Relaxed point defects in BeMg3Li2In2Te8 (P-4)

Each is one defect in a periodic cell, named by the atoms that it adds and removes. Nearby atoms may have rearranged, and its site needn't be the most stable one. Unless it was free, the lattice is the bulk crystal's, which may come from another functional.

One Te vacancy (Be4In8Li8Mg12Te31, charge +2), relaxed in r2SCAN+rVV10:
63
Lattice="-12.6752 0 0 0 -12.6752 0 -6.3376 -6.3376 12.513" pbc="T T T"
Mg -3.243 -9.464 0.001
Be -6.313 -6.29 0.009
Te -7.778 -1.491 1.325
Te -4.942 -11.178 1.39
Te -1.458 -7.802 1.355
Te -11.282 -4.877 1.387
Te -4.895 -4.838 1.39
Te -1.458 -1.537 1.423
Te -7.668 -7.743 1.491
In -3.226 -12.675 2.993
Li -6.282 -9.514 3.026
In -9.519 -6.29 3.023
In -3.166 -6.31 3.011
Li -12.644 -3.211 2.995
Li -6.322 -3.193 2.974
Li -12.822 -9.341 3.099
In -9.014 -13.052 3.481
Te -11.141 -14.288 4.648
Te -4.816 -14.3 4.607
Te -14.215 -11.097 4.568
Te -11.085 -7.98 4.605
Te -4.756 -7.955 4.615
Te -14.221 -4.694 4.613
Te -7.918 -4.655 4.616
Te -7.797 -10.986 4.754
Mg -15.802 -9.502 6.21
Mg -12.688 -6.354 6.236
Mg -6.349 -6.33 6.21
Mg -3.174 -3.162 6.221
Mg -12.693 -12.628 6.329
Mg -9.557 -9.49 6.33
Mg -9.536 -3.205 6.314
Mg -6.231 -12.682 6.374
Te -4.688 -4.808 7.843
Te -14.337 -14.237 7.894
Te -7.966 -14.243 7.896
Te -4.609 -11.091 7.922
Te -14.311 -7.897 7.881
Te -7.966 -7.867 7.882
Te -11.062 -4.827 7.906
Te -11.045 -11.12 7.95
In -6.312 -15.901 9.42
In -6.349 -9.533 9.421
In -12.68 -15.863 9.451
Li -9.5 -12.708 9.533
In -12.707 -9.497 9.502
Li -9.519 -6.353 9.527
Li -15.868 -6.348 9.473
Li -15.845 -12.685 9.551
Te -14.194 -17.609 11.105
Te -7.856 -17.531 11.13
Te -17.595 -14.13 11.111
Te -11.247 -14.095 11.092
Te -14.172 -11.234 11.143
Te -7.809 -11.245 11.078
Te -11.219 -7.757 11.12
Te -17.584 -7.742 11.082
Be -6.799 -6.721 12.122
Mg -15.449 -15.423 12.157
Be -12.65 -18.974 12.503
Be -6.369 -12.661 12.503
Mg -15.934 -9.537 12.489
Mg -9.53 -9.538 12.468

One Te vacancy (Be4In8Li8Mg12Te31, charge -2), relaxed in r2SCAN+rVV10:
63
Lattice="-12.6752 0 0 0 -12.6752 0 -6.3376 -6.3376 12.513" pbc="T T T"
Be -0.031 -6.406 0.044
Mg -3.325 -9.369 0.095
Mg -9.712 -10.162 0.18
Te -7.896 -7.952 1.301
Te -1.602 -1.562 1.332
Te -5.003 -11.192 1.391
Te -4.959 -4.936 1.379
Te -11.257 -4.833 1.357
Te -7.824 -1.378 1.391
Te -1.408 -7.885 1.505
In -9.571 -11.919 2.638
Li -6.435 -3.167 2.898
In -3.283 -12.696 2.978
Li -12.478 -9.546 3.037
In -9.5 -6.351 2.954
Li -12.608 -3.081 3.001
Li -6.395 -9.473 3.059
In -3.193 -6.342 3.053
Te -10.956 -14.037 4.339
Te -14.184 -11.11 4.479
Te -4.797 -14.408 4.562
Te -7.867 -4.78 4.612
Te -14.21 -4.701 4.61
Te -10.969 -8.021 4.72
Te -4.757 -7.988 4.667
Te -7.771 -11.018 4.777
Mg -9.537 -3.054 6.02
Mg -12.573 -12.713 6.139
Mg -3.153 -9.67 6.227
Mg -12.708 -6.418 6.233
Mg -15.813 -15.819 6.264
Mg -6.28 -12.738 6.264
Mg -6.383 -6.426 6.361
Mg -9.211 -9.436 6.476
Te -11.005 -4.769 7.702
Te -8.019 -14.256 7.842
Te -4.494 -11.422 7.827
Te -11.07 -11.055 7.84
Te -14.195 -14.24 7.859
Te -14.409 -7.93 7.89
Te -4.745 -4.72 7.876
Te -7.55 -8.08 8.221
Li -9.508 -6.501 9.267
In -12.557 -15.872 9.43
In -6.428 -15.85 9.504
Li -9.473 -12.605 9.468
In -12.77 -9.574 9.497
Li -15.962 -6.291 9.563
Li -15.801 -12.902 9.651
In -5.43 -9.625 9.986
Te -14.028 -17.615 11.018
Te -8.236 -17.441 10.982
Te -11.173 -7.844 11.025
Te -11.233 -14.008 11.07
Te -7.683 -11.337 11.058
Te -14.296 -11.172 11.209
Te -17.542 -14.407 11.332
Te -17.432 -6.487 11.89
Be -7.021 -6.371 12.235
Mg -9.527 -9.711 12.36
Mg -16.133 -9.117 12.364
Be -12.81 -12.716 12.5
Be -12.665 -6.444 12.458

One Te vacancy (Be4In8Li8Mg12Te31, charge +1, atomic moments summing to 0.5 μB), relaxed in r2SCAN+rVV10:
63
Lattice="-12.6752 0 0 0 -12.6752 0 -6.3376 -6.3376 12.513" pbc="T T T"
Mg -3.246 -9.455 0.005
Be -6.304 -6.285 0.004
Mg -9.549 -3.169 0.005
Te -7.824 -1.429 1.289
Te -4.934 -11.194 1.366
Te -1.456 -7.804 1.374
Te -11.276 -4.879 1.365
Te -4.891 -4.834 1.397
Te -1.471 -1.548 1.411
Te -7.666 -7.737 1.478
Li -6.378 -3.137 2.897
In -3.227 -12.676 2.992
Li -6.285 -9.532 3.004
In -9.529 -6.297 3.018
In -3.163 -6.302 3.033
Li -12.63 -3.206 2.99
Li -12.792 -9.371 3.098
In -8.581 -13.482 3.945
Te -11.239 -14.256 4.618
Te -4.833 -14.279 4.598
Te -14.245 -11.079 4.575
Te -11.098 -7.965 4.622
Te -4.782 -7.946 4.604
Te -14.222 -4.672 4.616
Te -7.954 -4.64 4.596
Te -7.785 -10.899 4.74
Mg -9.634 -15.817 6.247
Mg -3.192 -15.813 6.214
Mg -3.155 -9.487 6.214
Mg -6.397 -6.324 6.191
Mg -12.725 -12.668 6.309
Mg -6.264 -12.587 6.338
Mg -9.527 -9.497 6.313
Mg -12.687 -6.329 6.25
Te -4.706 -4.813 7.818
Te -14.383 -14.226 7.927
Te -7.96 -14.247 7.858
Te -11.063 -11.128 7.911
Te -14.316 -7.89 7.878
Te -7.986 -7.848 7.907
Te -11.04 -4.818 7.917
Te -4.586 -11.096 7.955
In -12.691 -15.861 9.439
In -6.323 -15.889 9.391
In -6.35 -9.526 9.414
Li -9.504 -12.712 9.49
In -12.696 -9.504 9.486
Li -15.884 -6.344 9.472
Li -15.855 -12.68 9.604
Li -9.495 -6.315 9.552
Te -14.176 -17.621 11.084
Te -7.829 -17.51 11.149
Te -17.6 -14.153 11.123
Te -11.239 -14.09 11.074
Te -7.812 -11.261 11.056
Te -14.159 -11.232 11.14
Te -17.586 -7.752 11.085
Te -11.19 -7.76 11.081
Be -6.795 -6.725 12.124
Mg -15.445 -15.46 12.167
Mg -9.534 -9.547 12.448
Be -6.374 -12.667 12.501
Be -12.65 -6.357 12.496

One Te vacancy (Be4In8Li8Mg12Te31, charge -3, atomic moments summing to 0.6 μB), relaxed in r2SCAN+rVV10:
63
Lattice="-12.6752 0 0 0 -12.6752 0 -6.3376 -6.3376 12.513" pbc="T T T"
Be -0.028 -6.383 0.031
Mg -3.343 -9.395 0.097
Mg -9.67 -10.134 0.173
Te -7.885 -7.966 1.294
Te -11.255 -4.811 1.33
Te -1.568 -1.605 1.261
Te -5.01 -11.189 1.39
Te -4.953 -4.945 1.357
Te -7.825 -1.365 1.376
Te -1.413 -7.878 1.476
In -9.562 -11.902 2.643
Li -6.444 -3.175 2.855
Li -12.468 -9.529 3.002
In -9.502 -6.352 2.998
In -3.191 -6.347 3.05
Li -12.603 -3.072 2.968
In -3.255 -12.74 3.057
Li -6.39 -9.486 3.05
Te -10.952 -14.033 4.343
Te -14.099 -11.004 4.519
Te -4.916 -14.501 4.612
Te -14.212 -4.695 4.609
Te -7.813 -4.729 4.615
Te -11.03 -8.07 4.736
Te -4.756 -7.99 4.675
Te -7.764 -11.021 4.799
Mg -9.506 -15.717 6.015
Mg -12.562 -12.669 6.133
Mg -15.801 -9.663 6.237
Mg -12.733 -6.439 6.236
Mg -3.18 -15.833 6.262
Mg -6.292 -12.766 6.286
Mg -6.373 -6.399 6.356
Mg -9.245 -9.446 6.469
Te -11.004 -4.772 7.673
Te -14.201 -14.236 7.828
Te -4.505 -11.405 7.829
Te -8.038 -14.256 7.885
Te -11.048 -11.077 7.884
Te -14.431 -7.916 7.935
Te -4.723 -4.755 7.919
Te -7.571 -8.066 8.193
Li -9.525 -6.496 9.265
In -12.555 -15.866 9.403
In -6.424 -15.866 9.514
Li -9.482 -12.624 9.486
In -12.77 -9.575 9.505
Li -15.802 -12.894 9.641
Li -15.964 -6.311 9.597
In -5.463 -9.603 9.991
Te -14.021 -17.611 10.988
Te -8.234 -17.458 10.982
Te -7.688 -11.353 11.023
Te -11.175 -7.842 11.029
Te -11.233 -14.018 11.058
Te -14.3 -11.174 11.213
Te -17.539 -14.401 11.327
Te -17.402 -6.438 11.916
Be -7.008 -6.405 12.21
Mg -9.512 -9.715 12.34
Mg -16.156 -9.098 12.366
Be -12.818 -12.738 12.496
Be -12.657 -6.41 12.459

One Mg vacancy (Be4In8Li8Mg11Te32, charge -2), loosely relaxed in r2SCAN+rVV10:
63
Lattice="-12.6752 0 0 0 -12.6752 0 -6.3376 -6.3376 12.513" pbc="T T T"
Be -12.671 -12.649 0.047
Be -6.337 -6.369 0.052
Te -11.184 -11.135 1.207
Te -7.833 -7.868 1.22
Te -4.917 -11.19 1.394
Te -1.416 -7.818 1.401
Te -11.255 -4.834 1.405
Te -4.909 -4.837 1.409
Te -7.753 -1.496 1.403
Te -1.426 -1.499 1.415
In -9.599 -12.617 2.879
Li -12.585 -9.58 2.928
Li -6.418 -9.441 2.929
In -9.414 -6.388 2.887
In -3.166 -12.651 2.997
In -3.173 -6.357 2.997
Li -12.671 -3.183 3.047
Li -6.337 -3.162 3.041
Te -11.099 -14.282 4.615
Te -4.754 -14.286 4.642
Te -7.925 -11.067 4.566
Te -14.216 -11.036 4.62
Te -4.8 -7.969 4.619
Te -11.09 -7.942 4.568
Te -14.266 -4.725 4.646
Te -7.914 -4.722 4.619
Mg -6.37 -12.659 6.238
Mg -9.509 -9.508 6.199
Mg -12.645 -6.35 6.24
Mg -15.847 -15.841 6.307
Mg -9.51 -15.841 6.254
Mg -12.685 -12.704 6.267
Mg -3.174 -9.508 6.255
Mg -6.324 -6.299 6.271
Te -14.284 -14.255 7.936
Te -7.951 -14.246 7.888
Te -11.056 -11.093 7.872
Te -4.695 -11.146 7.896
Te -14.318 -7.871 7.889
Te -7.955 -7.92 7.861
Te -11.062 -4.765 7.892
Te -4.726 -4.75 7.945
Li -9.507 -12.68 9.481
In -12.698 -9.5 9.499
In -6.32 -9.513 9.497
Li -9.499 -6.342 9.475
In -12.732 -15.934 9.613
In -6.285 -15.75 9.616
Li -15.905 -12.771 9.6
Li -15.778 -6.26 9.594
Te -7.833 -17.596 11.097
Te -11.178 -14.092 11.099
Te -14.147 -11.256 11.109
Te -7.824 -11.248 11.099
Te -17.541 -7.764 11.106
Te -11.187 -7.76 11.094
Te -14.217 -17.508 11.286
Te -17.474 -14.185 11.297
Mg -9.502 -15.842 12.5
Be -18.973 -12.685 12.464
Mg -15.84 -9.506 12.505
Mg -9.505 -9.503 12.502
Be -12.71 -6.325 12.458

One Be vacancy (Be3In8Li8Mg12Te32, charge -2), loosely relaxed in r2SCAN+rVV10:
63
Lattice="-12.6752 0 0 0 -12.6752 0 -6.3376 -6.3376 12.513" pbc="T T T"
Mg -9.529 -9.498 0.041
Mg -3.138 -3.166 0.042
Be -6.337 -0.002 0.005
Te -11.214 -11.178 1.342
Te -4.925 -11.192 1.405
Te -7.747 -7.808 1.402
Te -1.42 -7.836 1.397
Te -4.921 -4.86 1.393
Te -11.256 -4.837 1.393
Te -7.753 -1.481 1.408
Te -1.466 -1.481 1.357
In -9.501 -12.55 2.943
In -3.184 -12.795 2.951
Li -12.607 -9.566 2.976
Li -6.316 -9.502 3.021
In -9.529 -6.332 2.99
In -3.151 -6.339 2.989
Li -6.357 -3.184 3.017
Li -12.739 -3.114 2.973
Te -11.087 -14.26 4.562
Te -4.818 -14.33 4.649
Te -14.271 -11.085 4.567
Te -7.867 -11.017 4.649
Te -11.112 -7.965 4.632
Te -4.764 -7.939 4.636
Te -14.244 -4.705 4.629
Te -7.919 -4.731 4.638
Mg -9.533 -15.807 6.226
Mg -12.675 -12.672 6.199
Mg -15.821 -9.533 6.226
Mg -6.339 -12.671 6.255
Mg -9.479 -9.484 6.277
Mg -12.674 -6.331 6.253
Mg -6.342 -6.337 6.306
Mg -3.204 -3.191 6.275
Te -14.285 -14.246 7.864
Te -7.999 -14.196 7.858
Te -11.067 -11.103 7.875
Te -4.674 -11.148 7.858
Te -14.311 -7.894 7.873
Te -7.934 -7.93 7.937
Te -11.036 -4.773 7.88
Te -4.747 -4.748 7.94
In -12.681 -15.863 9.503
In -6.463 -15.836 9.548
Li -15.832 -12.697 9.499
Li -9.517 -12.664 9.506
In -12.678 -9.485 9.504
In -6.219 -9.516 9.545
Li -15.902 -6.405 9.546
Li -9.446 -6.279 9.549
Te -14.169 -17.59 11.11
Te -17.537 -14.087 11.093
Te -11.207 -14.095 11.111
Te -14.146 -11.258 11.109
Te -7.814 -11.262 11.096
Te -17.547 -7.801 11.147
Te -11.183 -7.761 11.108
Te -7.808 -17.551 11.154
Mg -15.85 -9.472 12.446
Mg -9.5 -15.876 12.451
Be -12.673 -12.674 12.511
Be -6.336 -12.676 12.504

One Be vacancy (Be3In8Li8Mg12Te32, charge -1, atomic moments summing to 0.6 μB), relaxed in r2SCAN+rVV10:
63
Lattice="-12.6752 0 0 0 -12.6752 0 -6.3376 -6.3376 12.513" pbc="T T T"
Mg -9.506 -9.481 0.015
Be -12.671 -6.341 0
Be -6.339 -6.341 0
Mg -3.171 -3.188 0.03
Te -11.214 -11.2 1.31
Te -1.449 -1.517 1.334
Te -4.927 -11.18 1.388
Te -7.75 -7.811 1.408
Te -1.427 -7.834 1.388
Te -4.93 -4.867 1.402
Te -11.259 -4.845 1.405
Te -7.731 -1.492 1.404
In -3.173 -12.753 2.922
In -9.486 -12.596 2.941
Li -12.65 -9.562 2.964
Li -6.314 -9.498 3.021
In -9.525 -6.338 3.001
In -3.155 -6.341 2.995
Li -6.349 -3.188 3.036
Li -12.714 -3.131 2.987
Te -11.089 -14.261 4.565
Te -4.787 -14.303 4.628
Te -14.266 -11.084 4.563
Te -7.884 -11.018 4.629
Te -11.122 -7.986 4.614
Te -4.766 -7.943 4.635
Te -14.246 -4.708 4.627
Te -7.924 -4.732 4.642
Mg -9.533 -15.811 6.232
Mg -12.672 -12.67 6.205
Mg -3.154 -9.529 6.227
Mg -6.337 -12.657 6.252
Mg -9.486 -9.486 6.275
Mg -12.681 -6.34 6.255
Mg -6.338 -6.334 6.298
Mg -3.202 -3.186 6.267
Te -14.288 -14.244 7.857
Te -7.989 -14.201 7.86
Te -11.065 -11.102 7.876
Te -4.687 -11.119 7.889
Te -14.327 -7.9 7.89
Te -7.941 -7.914 7.94
Te -11.034 -4.782 7.886
Te -4.752 -4.741 7.937
In -12.685 -15.86 9.488
Li -15.824 -12.694 9.493
Li -9.524 -12.669 9.495
In -12.674 -9.489 9.501
Li -15.891 -6.346 9.538
In -6.432 -15.811 9.551
In -6.288 -9.52 9.565
Li -9.453 -6.289 9.558
Te -14.164 -17.59 11.111
Te -17.525 -14.071 11.101
Te -11.219 -14.09 11.096
Te -14.144 -11.261 11.104
Te -7.831 -11.28 11.111
Te -11.184 -7.759 11.109
Te -7.789 -17.548 11.177
Te -17.515 -7.794 11.179
Mg -9.516 -15.853 12.444
Mg -15.823 -9.514 12.498
Be -12.67 -6.338 12.511

One In vacancy (Be4In7Li8Mg12Te32, charge -3), relaxed in r2SCAN+rVV10:
63
Lattice="-12.6752 0 0 0 -12.6752 0 -6.3376 -6.3376 12.513" pbc="T T T"
Te -4.93 -4.857 1.342
Te -11.254 -11.189 1.401
Te -4.9 -11.142 1.444
Te -7.773 -7.86 1.444
Te -1.417 -7.814 1.404
Te -11.234 -4.834 1.369
Te -7.744 -1.471 1.358
Te -1.439 -1.496 1.377
In -9.476 -12.712 2.983
In -3.133 -12.641 3.013
In -9.544 -6.361 3.011
In -3.203 -6.29 2.978
Li -12.674 -3.173 2.984
Li -6.331 -3.174 2.978
Li -12.673 -9.511 3.072
Li -6.333 -9.5 3.065
Te -11.127 -14.3 4.597
Te -4.769 -14.297 4.617
Te -7.914 -11.051 4.621
Te -4.751 -7.957 4.628
Te -14.224 -4.714 4.603
Te -7.904 -4.712 4.616
Te -14.245 -11.062 4.682
Te -11.103 -7.952 4.674
Mg -9.525 -15.835 6.248
Mg -6.333 -12.655 6.264
Mg -9.598 -9.644 6.349
Mg -6.336 -6.351 6.263
Mg -15.826 -3.177 6.251
Mg -12.531 -12.588 6.351
Mg -15.741 -9.364 6.359
Mg -12.813 -6.429 6.353
Te -14.289 -14.23 7.857
Te -7.984 -14.218 7.898
Te -4.696 -11.094 7.879
Te -7.978 -7.912 7.871
Te -11.059 -4.779 7.86
Te -4.689 -4.794 7.907
Te -11.19 -10.974 8.003
Te -14.148 -8.036 8.014
Li -9.615 -12.574 9.421
Li -15.726 -6.445 9.428
In -12.678 -15.845 9.485
In -6.341 -15.845 9.483
In -6.339 -9.502 9.495
Li -15.738 -12.6 9.575
Li -9.612 -6.426 9.573
Te -13.988 -11.203 11.014
Te -11.369 -7.8 11.021
Te -14.152 -17.571 11.123
Te -7.813 -17.612 11.094
Te -17.54 -14.078 11.091
Te -11.201 -14.113 11.115
Te -7.856 -11.219 11.12
Te -17.496 -7.786 11.122
Mg -15.693 -9.631 12.378
Mg -9.652 -9.37 12.376
Mg -15.846 -15.833 12.492
Mg -9.503 -15.844 12.492
Be -12.806 -12.666 12.46
Be -6.353 -12.648 12.503
Be -18.994 -6.363 12.507
Be -12.546 -6.343 12.473

One In vacancy (Be4In7Li8Mg12Te32, charge -2, atomic moments summing to 0.6 μB), relaxed in r2SCAN+rVV10:
63
Lattice="-12.6752 0 0 0 -12.6752 0 -6.3376 -6.3376 12.513" pbc="T T T"
Te -11.209 -4.825 1.337
Te -1.452 -1.501 1.342
Te -11.265 -11.188 1.387
Te -4.909 -11.153 1.418
Te -7.758 -7.84 1.416
Te -1.399 -7.814 1.391
Te -4.908 -4.871 1.399
Te -7.756 -1.454 1.409
In -9.51 -12.681 3.013
In -3.144 -12.656 2.994
In -9.527 -6.346 2.996
In -3.167 -6.326 3.007
Li -12.675 -3.172 2.961
Li -6.332 -3.173 3.001
Li -12.671 -9.512 3.051
Li -6.338 -9.512 3.076
Te -11.136 -14.31 4.608
Te -4.773 -14.288 4.619
Te -14.238 -11.072 4.646
Te -11.117 -7.934 4.641
Te -14.216 -4.704 4.608
Te -7.901 -4.717 4.621
Te -7.96 -11.027 4.667
Te -4.727 -7.977 4.655
Mg -3.165 -3.179 6.249
Mg -9.517 -15.838 6.254
Mg -12.581 -12.618 6.327
Mg -6.332 -12.642 6.26
Mg -12.776 -6.394 6.33
Mg -6.34 -6.361 6.262
Mg -9.662 -9.595 6.365
Mg -15.701 -9.405 6.357
Te -14.301 -14.243 7.871
Te -7.978 -14.21 7.891
Te -4.684 -11.087 7.879
Te -7.992 -7.919 7.878
Te -11.052 -4.774 7.882
Te -4.693 -4.802 7.901
Te -11.278 -10.973 8.015
Te -14.074 -8.049 8.006
Li -9.626 -12.573 9.417
Li -15.706 -6.45 9.418
In -12.678 -15.843 9.496
In -6.339 -15.844 9.478
Li -15.713 -12.576 9.538
In -6.338 -9.503 9.489
Li -9.64 -6.458 9.551
Te -14.163 -17.575 11.12
Te -7.828 -17.618 11.079
Te -17.522 -14.069 11.075
Te -11.183 -14.108 11.113
Te -13.935 -11.161 11.054
Te -7.85 -11.23 11.101
Te -11.436 -7.866 11.055
Te -17.496 -7.775 11.098
Mg -15.696 -9.553 12.404
Mg -9.645 -9.437 12.401
Mg -15.849 -15.831 12.493
Mg -9.491 -15.844 12.494
Be -12.716 -12.662 12.493
Be -6.34 -12.647 12.487
Be -6.324 -6.358 12.488
Be -12.614 -6.344 12.498

One interstitial Te atom (Be4In8Li8Mg12Te33, charge -2), loosely relaxed in r2SCAN+rVV10:
65
Lattice="-12.6752 0 0 0 -12.6752 0 -6.3376 -6.3376 12.513" pbc="T T T"
Mg -3.167 -9.504 0.029
Mg -9.493 -9.505 0.232
Te -11.49 -11.518 1.079
Te -7.496 -7.486 1.09
Te -4.966 -11.154 1.444
Te -11.226 -4.914 1.377
Te -4.809 -4.708 1.412
Te -1.517 -1.625 1.407
Te -7.784 -1.425 1.375
Te -1.372 -7.858 1.454
In -3.156 -12.655 2.983
In -9.498 -12.484 3.004
Te -9.495 -9.505 2.998
In -9.522 -6.539 3.002
In -3.174 -6.351 2.996
Li -12.614 -3.204 3.01
Li -6.404 -3.15 3.011
Li -6.704 -9.571 3.067
Li -12.296 -9.459 3.056
Te -14.172 -11.007 4.537
Te -4.84 -7.999 4.542
Te -4.694 -14.376 4.578
Te -11.107 -14.257 4.592
Te -7.922 -4.769 4.593
Te -14.313 -4.636 4.596
Te -7.671 -11.506 5.083
Te -11.369 -7.518 5.073
Mg -9.516 -9.506 5.902
Mg -12.685 -12.662 6.234
Mg -3.172 -9.51 6.16
Mg -6.33 -6.348 6.237
Mg -9.505 -3.164 6.195
Mg -15.847 -15.842 6.313
Mg -6.022 -12.991 6.54
Mg -12.968 -6.015 6.564
Te -7.957 -8.023 7.746
Te -11.064 -10.994 7.754
Te -14.305 -14.199 7.93
Te -14.54 -7.817 7.94
Te -4.71 -4.809 7.935
Te -7.895 -14.405 7.959
Te -4.474 -11.204 7.953
Te -11.087 -4.598 7.983
Li -9.454 -12.612 9.275
In -6.322 -9.643 9.333
In -12.711 -9.383 9.34
Li -9.548 -6.421 9.289
In -6.374 -15.994 9.638
In -12.645 -15.691 9.639
Li -15.758 -12.747 9.711
Li -15.926 -6.29 9.694
Te -7.816 -11.315 11.024
Te -14.044 -11.115 11.044
Te -17.643 -7.915 11.028
Te -11.202 -7.707 11.02
Te -8.012 -17.726 11.063
Te -10.994 -13.962 11.056
Te -14.149 -17.494 11.177
Te -17.544 -14.206 11.192
Be -12.423 -12.412 12.366
Mg -9.504 -9.504 12.354
Be -6.563 -6.605 12.364
Be -12.662 -18.99 12.499
Be -6.348 -12.703 12.506
Mg -15.843 -9.508 12.497

One interstitial Te atom (Be4In8Li8Mg12Te33, charge -1, atomic moments summing to 0.6 μB), relaxed in r2SCAN+rVV10:
65
Lattice="-12.6752 0 0 0 -12.6752 0 -6.3376 -6.3376 12.513" pbc="T T T"
Mg -3.167 -9.507 0.031
Mg -9.492 -9.503 0.062
Te -11.455 -11.49 1.131
Te -7.542 -7.51 1.149
Te -4.959 -11.164 1.428
Te -1.379 -7.848 1.436
Te -11.256 -4.891 1.359
Te -4.793 -4.703 1.444
Te -1.527 -1.629 1.442
Te -7.757 -1.446 1.361
Te -9.501 -9.508 2.783
In -3.182 -12.661 3.003
In -9.455 -12.562 3
Li -12.408 -9.433 3.047
In -9.573 -6.46 2.998
In -3.151 -6.349 3.016
Li -12.625 -3.213 3.027
Li -6.395 -3.149 3.024
Li -6.601 -9.602 3.059
Te -14.184 -11.016 4.541
Te -4.83 -7.998 4.545
Te -4.725 -14.361 4.607
Te -11.105 -14.261 4.585
Te -7.926 -4.765 4.589
Te -14.288 -4.656 4.63
Te -7.692 -11.435 5.03
Te -11.351 -7.589 5.015
Mg -9.517 -9.505 5.937
Mg -12.682 -12.663 6.232
Mg -3.17 -9.509 6.172
Mg -6.329 -6.346 6.234
Mg -9.504 -3.162 6.194
Mg -15.85 -15.84 6.31
Mg -6.058 -12.934 6.545
Mg -12.929 -6.07 6.568
Te -11.056 -11.014 7.769
Te -7.959 -8.003 7.759
Te -14.306 -14.192 7.92
Te -4.706 -4.816 7.927
Te -7.923 -14.378 7.953
Te -4.494 -11.172 7.972
Te -14.51 -7.85 7.959
Te -11.06 -4.621 7.975
Li -9.473 -12.62 9.314
Li -9.529 -6.417 9.319
In -6.326 -9.603 9.366
In -12.695 -9.421 9.373
In -6.373 -15.989 9.599
In -12.645 -15.695 9.598
Li -15.756 -12.733 9.693
Li -15.922 -6.302 9.675
Te -7.819 -11.302 11.026
Te -11.193 -7.718 11.026
Te -7.978 -17.718 11.091
Te -14.123 -17.521 11.132
Te -17.567 -14.179 11.146
Te -11.032 -13.978 11.092
Te -14.039 -11.152 11.094
Te -17.642 -7.868 11.077
Be -12.397 -12.408 12.43
Mg -9.499 -9.504 12.362
Be -6.598 -6.603 12.421
Be -12.65 -18.995 12.488
Be -6.36 -12.699 12.494
Mg -15.842 -9.507 12.498

One interstitial Te atom (Be4In8Li8Mg12Te33, charge -3, atomic moments summing to 0.6 μB), loosely relaxed in r2SCAN+rVV10:
65
Lattice="-12.6752 0 0 0 -12.6752 0 -6.3376 -6.3376 12.513" pbc="T T T"
Mg -3.17 -9.505 0.029
Mg -9.491 -9.504 0.234
Te -11.539 -11.467 1.014
Te -7.446 -7.55 1.029
Te -4.963 -11.157 1.448
Te -1.372 -7.855 1.449
Te -11.236 -4.899 1.371
Te -4.806 -4.728 1.396
Te -1.515 -1.611 1.398
Te -7.778 -1.43 1.358
In -3.158 -12.664 2.996
In -9.471 -12.418 3.016
Li -12.302 -9.468 3.044
Te -9.493 -9.518 3.007
In -9.536 -6.597 3.022
In -3.166 -6.345 3.003
Li -12.607 -3.196 3.006
Li -6.408 -3.156 2.992
Li -6.696 -9.575 3.076
Te -14.172 -11 4.54
Te -4.837 -7.996 4.549
Te -4.714 -14.382 4.587
Te -11.107 -14.245 4.586
Te -7.915 -4.753 4.595
Te -14.303 -4.631 4.607
Te -11.482 -7.627 5.13
Te -7.573 -11.414 5.166
Mg -9.52 -9.505 5.919
Mg -12.685 -12.671 6.226
Mg -3.168 -9.506 6.174
Mg -6.332 -6.328 6.231
Mg -9.501 -3.151 6.174
Mg -15.851 -15.839 6.314
Mg -5.983 -12.961 6.576
Mg -13.019 -6.068 6.586
Te -11.073 -11.008 7.761
Te -7.952 -8.003 7.751
Te -7.884 -14.398 7.94
Te -14.304 -14.201 7.937
Te -4.704 -4.81 7.946
Te -11.108 -4.61 7.926
Te -4.417 -11.204 8.004
Te -14.602 -7.82 8.009
Li -9.421 -12.597 9.236
Li -9.585 -6.419 9.243
In -6.305 -9.629 9.327
In -12.729 -9.4 9.345
In -6.384 -15.99 9.639
In -12.624 -15.709 9.627
Li -15.954 -6.266 9.748
Li -15.732 -12.766 9.751
Te -8.07 -17.719 11.008
Te -10.937 -13.973 10.995
Te -7.817 -11.304 11.008
Te -17.666 -7.899 11.047
Te -11.194 -7.713 11.005
Te -14.027 -11.134 11.073
Te -14.133 -17.497 11.178
Te -17.554 -14.2 11.192
Be -12.381 -12.472 12.335
Be -6.61 -6.555 12.332
Mg -9.501 -9.504 12.357
Be -12.653 -19.004 12.497
Be -6.35 -12.683 12.507
Mg -15.847 -9.509 12.505

One interstitial In atom (Be4In9Li8Mg12Te32, charge +3), loosely relaxed in r2SCAN+rVV10:
65
Lattice="-12.6752 0 0 0 -12.6752 0 -6.3376 -6.3376 12.513" pbc="T T T"
Be -6.33 -12.629 -0.001
Mg -3.203 -9.479 0.031
Be -6.278 -6.347 0.019
Be -0.047 -6.339 0.009
Mg -3.124 -3.201 0.039
Be -12.667 -0.048 0.001
Te -11.291 -11.141 1.336
Te -7.713 -1.535 1.337
Te -4.963 -11.167 1.426
Te -7.735 -7.84 1.37
Te -1.43 -7.822 1.397
Te -4.899 -4.859 1.401
Te -11.27 -4.845 1.36
Te -1.362 -1.507 1.433
In -9.503 -12.671 2.733
In -3.169 -12.677 2.937
In -9.509 -6.344 2.912
Li -12.687 -9.498 2.985
Li -6.224 -9.381 2.993
In -3.163 -6.341 3.014
Li -12.763 -3.321 2.988
Li -6.322 -3.197 2.988
Te -4.723 -14.355 4.529
Te -14.305 -10.989 4.531
Te -11.147 -7.923 4.52
Te -7.884 -4.752 4.521
Te -11.08 -14.208 4.661
Te -7.946 -11.127 4.671
Te -4.766 -7.927 4.671
Te -14.251 -4.739 4.67
Mg -6.053 -12.723 6.241
Mg -12.973 -12.623 6.236
Mg -9.567 -9.285 6.224
Mg -12.627 -6.322 6.244
Mg -6.393 -6.344 6.243
Mg -9.473 -3.391 6.219
Mg -3.182 -9.503 6.258
Mg -3.177 -3.176 6.253
In -9.51 -12.674 6.44
Te -7.808 -14.371 7.805
Te -11.219 -10.993 7.808
Te -14.348 -14.27 7.924
Te -4.674 -11.087 7.936
Te -14.251 -7.914 7.859
Te -7.967 -7.902 7.914
Te -11.05 -4.78 7.926
Te -4.757 -4.773 7.867
In -12.679 -15.842 9.523
Li -15.84 -12.681 9.499
Li -9.507 -12.686 9.531
In -6.344 -9.508 9.525
Li -15.838 -6.348 9.455
Li -9.504 -6.346 9.477
In -6.159 -16.052 9.772
In -12.857 -9.295 9.787
Te -14.162 -17.619 11.082
Te -17.527 -14.062 11.132
Te -11.184 -14.09 11.088
Te -14.154 -11.3 11.142
Te -7.832 -11.27 11.088
Te -17.524 -7.74 11.08
Te -7.888 -17.65 11.187
Te -11.119 -7.706 11.191
Mg -15.797 -15.837 12.468
Mg -15.884 -9.518 12.469
